Relaxed structures: Fm-3m PbSe(100) on P213 FeSi(100)

1 cell of PbSe(100) on 1 of FeSi(100), with [01-1] along [010]; the film is strained by +1.2% and +1.2% in the plane and −0.1% along its normal. The learned potential PET-MAD placed the film on the substrate, for up to three pairs of terminations. DFT then relaxed up to 6 Å on each side of the interface, with the rest of the substrate held and the rest of the film rigid, and the same atoms of each slab alone.

The strained slab of Fm-3m PbSe(100) alone (8 Pb and 8 Se atoms), relaxed in r2SCAN+rVV10:
16
Lattice="4.3987 0 0 0 4.3987 0 0 0 34.56" pbc="T T F"
Pb 2.019 2.242 6.614
Se 4.354 4.354 6.574
Se 2.131 2.166 9.489
Pb 4.321 4.38 9.464
Pb 2.109 2.193 12.681
Se 4.308 4.392 12.681
Se 2.109 2.193 15.75
Pb 4.308 4.392 15.75
Pb 2.109 2.193 18.819
Se 4.308 4.392 18.819
Se 2.109 2.193 21.887
Pb 4.308 4.392 21.887
Pb 2.106 2.189 25.105
Se 4.303 4.383 25.084
Pb 4.301 0.002 27.948
Se 2.103 2.186 27.986
